Relaxed surfaces of MoGe2 (P6222)

Miller indices refer to the conventional cell with roughly a = 4.8 Å, c = 6.8 Å. A slab's termination, or an adsorbate's site, needn't be the most stable one. Unless it was free, the lattice is the bulk crystal's, which may come from another functional.

A (0001) slab (12 Ge and 6 Mo atoms), relaxed in r2SCAN:
18
Lattice="4.8048 0 0 -2.4024 4.1611 0 0 0 25.8576" pbc="T T F"
Ge 0.085 1.457 7.171
Ge 2.317 2.704 7.171
Mo 2.402 0 7.534
Ge 3.688 0.726 9.52
Ge -1.286 3.435 9.52
Mo 1.201 2.081 9.628
Ge 1.202 0.67 11.796
Mo -1.201 2.081 11.815
Ge 1.2 3.491 11.796
Mo 2.402 0 14.042
Ge -0.02 1.376 14.061
Ge 2.423 2.785 14.061
Mo 1.201 2.081 16.23
Ge 3.618 0.604 16.338
Ge -1.215 3.557 16.338
Mo -1.201 2.081 18.324
Ge 1.219 0.802 18.687
Ge 1.183 3.359 18.687

A (11-21) slab (30 Ge and 15 Mo atoms), relaxed in r2SCAN:
45
Lattice="8.2989 0 0 4.1262 7.2005 0 0 0 24.3934" pbc="T T F"
Ge 5.285 2.344 7.176
Ge 1.888 3.006 7.344
Ge 10.844 7.081 7.25
Ge 3.699 0.309 7.412
Mo 3.974 4.699 7.554
Ge 6.571 4.503 7.777
Mo 9.069 5.287 7.855
Ge 5.122 7.019 7.946
Mo 7.843 2.141 8.122
Ge 3.88 3 9.429
Mo 5.335 0.68 9.619
Ge 10.869 5.48 9.62
Ge 7.555 6.004 9.827
Mo 2.078 1.15 9.943
Ge 9.02 3.606 9.918
Ge 6.434 3.012 10.21
Ge 7.855 0.54 10.282
Mo 5.068 5.325 10.345
Ge 3.918 1.478 11.823
Mo 2.522 3.841 11.815
Ge 9.39 6.239 11.799
Ge 8.984 1.97 12.197
Mo 7.596 4.366 12.197
Ge 6.189 6.793 12.197
Mo 6.447 1.307 12.578
Ge 5.079 3.74 12.594
Ge 3.631 6.121 12.571
Mo 8.02 7.036 14.048
Ge 2.487 2.239 14.111
Ge 9.348 4.7 14.183
Mo 0.705 0.354 14.45
Ge 7.547 2.752 14.475
Ge 6.194 5.215 14.567
Ge 5.002 2.08 14.773
Mo 3.619 4.495 14.774
Ge 10.629 6.911 14.964
Mo 9.403 3.045 16.271
Ge 2.397 0.631 16.447
Mo 6.064 3.546 16.538
Ge 7.986 5.324 16.616
Mo 4.982 0.473 16.839
Ge 7.487 1.441 17.049
Ge 4.754 5.73 16.981
Ge 3.625 2.897 17.143
Ge 10.498 5.365 17.218

A (10-11) slab (18 Ge and 9 Mo atoms), relaxed in r2SCAN:
27
Lattice="4.8048 0 0 2.4024 7.9436 0 0 0 25.2151" pbc="T T F"
Ge 1.167 2.546 7.452
Ge 4.963 7.596 7.85
Ge 3.084 4.489 8.14
Mo 3.591 1.995 8.545
Mo 2.48 6.826 9.086
Ge 1.246 1.092 9.596
Mo 1.259 3.728 9.826
Ge 4.808 5.978 10
Ge 3.588 0.369 10.807
Ge 3.631 3.08 10.827
Ge 2.46 5.337 11.436
Ge 1.251 2.258 12.022
Mo 3.686 7.557 12.016
Mo 4.849 4.545 12.608
Mo 3.686 1.533 13.199
Ge 6.056 6.832 13.193
Ge 2.46 3.752 13.779
Ge 1.186 0.777 14.408
Ge 3.631 6.01 14.388
Ge 4.808 3.112 15.215
Mo 6.064 5.361 15.389
Ge 3.648 0.054 15.619
Mo 2.48 2.263 16.129
Mo 3.591 7.095 16.67
Ge 3.084 4.601 17.075
Ge 4.963 1.494 17.365
Ge 5.972 6.544 17.763

A (11-20) slab (60 Ge and 30 Mo atoms), relaxed in r2SCAN:
90
Lattice="8.3222 0 0 0 13.5331 0 0 0 26.592" pbc="T T F"
Ge 2.715 9.911 7.189
Ge 5.607 10.389 7.189
Mo 0 10.15 7.495
Ge 7.68 7.834 8.155
Ge 0.642 12.465 8.155
Ge 7.723 1.144 8.369
Ge 0.599 5.623 8.369
Ge 4.79 7.971 8.419
Ge 3.532 12.329 8.419
Ge 4.863 1.154 8.451
Ge 3.459 5.612 8.451
Mo 2.046 7.849 8.629
Mo 6.276 12.451 8.629
Mo 2.101 0.971 8.702
Mo 6.221 5.795 8.702
Ge 6.751 3.294 9.307
Ge 1.572 3.472 9.307
Ge 6.927 10.041 9.635
Ge 1.395 10.258 9.635
Mo 4.161 3.383 9.722
Mo 4.161 10.15 9.732
Ge 0.672 1.176 10.803
Ge 7.651 5.591 10.803
Ge 0.618 7.924 10.815
Ge 7.704 12.376 10.815
Ge 3.473 1.091 10.886
Mo 6.253 1.123 10.899
Mo 2.069 5.644 10.899
Ge 4.849 5.675 10.886
Ge 3.45 7.894 10.897
Ge 4.872 12.405 10.897
Mo 6.22 7.927 10.963
Mo 2.102 12.373 10.963
Ge 2.754 3.374 12.01
Ge 5.568 3.392 12.01
Mo 0 3.383 12.097
Ge 2.781 10.131 12.143
Ge 5.541 10.169 12.143
Mo 0 10.15 12.165
Mo 2.09 1.123 13.289
Ge 4.859 1.145 13.277
Ge 7.652 1.12 13.287
Ge 0.67 5.647 13.287
Ge 3.463 5.621 13.277
Mo 6.232 5.644 13.289
Mo 2.071 7.89 13.303
Ge 4.831 7.886 13.305
Ge 7.624 7.912 13.315
Ge 0.698 12.388 13.315
Ge 3.491 12.413 13.305
Mo 6.251 12.41 13.303
Ge 1.38 3.364 14.449
Mo 4.161 3.383 14.427
Ge 6.942 3.402 14.449
Mo 4.161 10.15 14.495
Ge 1.407 10.141 14.582
Ge 6.915 10.159 14.582
Mo 6.263 1.16 15.629
Mo 2.059 5.606 15.629
Ge 0.711 1.128 15.695
Ge 7.611 5.639 15.695
Ge 0.688 7.858 15.706
Mo 6.23 7.889 15.693
Mo 2.092 12.411 15.693
Ge 7.635 12.442 15.706
Ge 3.543 1.157 15.777
Ge 4.779 5.609 15.777
Ge 3.49 7.942 15.789
Ge 4.833 12.358 15.789
Mo 0 3.383 16.86
Mo 0 10.15 16.87
Ge 5.556 3.275 16.957
Ge 2.766 3.492 16.957
Ge 5.733 10.061 17.285
Ge 2.589 10.239 17.285
Mo 2.06 7.738 17.89
Mo 6.263 12.562 17.89
Mo 2.115 1.082 17.963
Mo 6.207 5.684 17.963
Ge 7.62 7.921 18.141
Ge 0.702 12.379 18.141
Ge 7.693 1.205 18.173
Ge 0.629 5.562 18.173
Ge 4.761 7.91 18.223
Ge 3.562 12.389 18.223
Ge 4.803 1.068 18.437
Ge 3.519 5.699 18.437
Mo 4.161 3.383 19.097
Ge 1.446 3.144 19.403
Ge 6.876 3.622 19.403

A (10-10) slab (36 Ge and 18 Mo atoms), relaxed in r2SCAN:
54
Lattice="8.2989 0 0 2.7353 7.8352 0 0 0 27.0633" pbc="T T F"
Mo 5.041 6.529 7.66
Ge 3.797 0.821 7.8
Ge 3.561 4.398 7.805
Ge 6.485 0.322 7.87
Ge 9.171 4.903 7.873
Ge 1.038 0.673 8.608
Ge 6.318 4.553 8.601
Mo 5.319 2.223 9.416
Mo 2.038 2.998 9.417
Mo 2.541 6.29 9.43
Mo 7.554 6.774 9.432
Ge 7.827 2.612 9.936
Ge 5.047 6.528 10.166
Ge 6.707 0.362 10.671
Ge 3.437 0.969 10.68
Ge 3.917 4.253 10.684
Ge 8.951 4.863 10.672
Mo 0.94 0.655 11.491
Mo 6.416 4.568 11.482
Ge 5.288 2.255 12.113
Ge 2.064 2.965 12.113
Ge 2.498 6.189 12.131
Ge 7.598 6.872 12.131
Ge 7.831 2.612 12.782
Ge 5.041 6.529 12.854
Mo 6.692 0.332 13.532
Mo 3.467 0.983 13.531
Mo 3.875 4.224 13.532
Mo 8.978 4.908 13.532
Ge 6.435 4.566 14.21
Ge 0.921 0.656 14.282
Ge 5.276 2.277 14.932
Ge 2.089 2.931 14.95
Ge 7.602 6.867 14.932
Ge 2.481 6.208 14.951
Mo 7.836 2.631 15.572
Mo 5.036 6.511 15.581
Ge 6.725 0.337 16.392
Ge 3.415 0.972 16.391
Ge 3.916 4.255 16.379
Ge 8.955 4.885 16.383
Ge 6.436 4.572 16.897
Ge 0.92 0.653 17.127
Mo 5.385 2.285 17.633
Mo 2.111 2.895 17.646
Mo 2.461 6.248 17.648
Mo 7.494 6.858 17.632
Ge 7.885 2.717 18.456
Ge 4.99 6.423 18.462
Ge 6.615 0.14 19.193
Ge 3.526 1.167 19.19
Ge 3.935 3.871 19.259
Ge 8.934 5.273 19.263
Mo 6.435 4.566 19.403

A (22-43) slab (60 Ge and 30 Mo atoms), relaxed in r2SCAN:
90
Lattice="8.3222 0 0 4.1611 15.3326 0 0 0 24.1248" pbc="T T F"
Ge 6.56 3.324 6.727
Ge 8.453 1.561 6.822
Ge 1.731 3.427 6.898
Ge 8.951 5.72 7.109
Ge 3.52 0.534 7.23
Ge 3.489 5.706 7.329
Mo 6.075 0.901 7.374
Mo 4.166 3.163 7.505
Mo 6.244 5.718 7.576
Ge 10.815 10.104 7.947
Ge 5.842 10.282 8.046
Ge 7.736 7.717 8.157
Ge 4.801 12.612 8.188
Ge 4.812 7.832 8.286
Ge 7.691 12.63 8.308
Mo 2.094 7.599 8.448
Mo 10.452 12.644 8.547
Mo 8.344 10.183 8.566
Ge 11.917 14.758 8.992
Ge 2.651 1.902 9.234
Ge 7.698 4.416 9.219
Ge 9.01 14.716 9.237
Mo 6.319 14.603 9.334
Mo 8.321 1.899 9.499
Ge 5.517 1.976 9.494
Mo 2.102 4.508 9.481
Ge 4.883 4.53 9.505
Ge 3.541 11.459 10.318
Ge 8.955 6.468 10.401
Ge 6.934 8.982 10.414
Mo 6.283 6.442 10.515
Ge 3.475 6.49 10.498
Ge 9.758 9.009 10.507
Mo 6.278 11.529 10.532
Mo 4.238 8.975 10.581
Ge 9.051 11.547 10.558
Ge 7.003 0.668 11.419
Ge 4.815 13.48 11.405
Ge 1.407 0.713 11.467
Mo 4.21 0.73 11.501
Ge 3.463 3.244 11.482
Ge 8.993 3.329 11.541
Mo 10.449 13.489 11.528
Ge 7.645 13.551 11.511
Mo 6.265 3.301 11.564
Ge 4.832 5.228 12.584
Mo 2.104 5.256 12.561
Ge 7.624 5.313 12.643
Mo 8.371 7.827 12.623
Ge 7.645 10.338 12.614
Mo 10.449 10.4 12.597
Ge 5.568 7.843 12.657
Ge 2.841 7.889 12.705
Ge 4.815 10.409 12.719
Mo 4.238 14.915 13.544
Mo 2.122 2.115 13.61
Ge 7.637 2.067 13.627
Ge 9.051 12.342 13.567
Mo 6.278 12.361 13.593
Ge 9.758 14.881 13.617
Ge 4.794 2.089 13.723
Ge 6.934 14.908 13.711
Ge 3.541 12.431 13.807
Mo 6.263 4.049 14.643
Ge 9.044 4.027 14.62
Ge 9.678 6.581 14.631
Mo 4.159 6.658 14.626
Mo 6.319 9.287 14.791
Ge 3.537 4.141 14.906
Ge 6.812 6.655 14.891
Ge 9.01 9.174 14.888
Ge 3.595 9.132 15.132
Mo 10.452 11.245 15.578
Mo 8.344 13.706 15.559
Mo 6.255 0.958 15.677
Ge 0.651 0.725 15.839
Ge 7.691 11.259 15.817
Ge 4.801 11.278 15.937
Ge 3.575 0.84 15.967
Ge 5.842 13.607 16.079
Ge 10.815 13.786 16.177
Mo 2.083 2.839 16.549
Mo 8.327 5.394 16.62
Ge 7.651 2.851 16.796
Mo 10.236 7.656 16.751
Ge 7.681 8.023 16.894
Ge 4.789 2.837 17.016
Ge 5.892 5.13 17.227
Ge 4.292 6.996 17.302
Ge 2.399 5.233 17.398
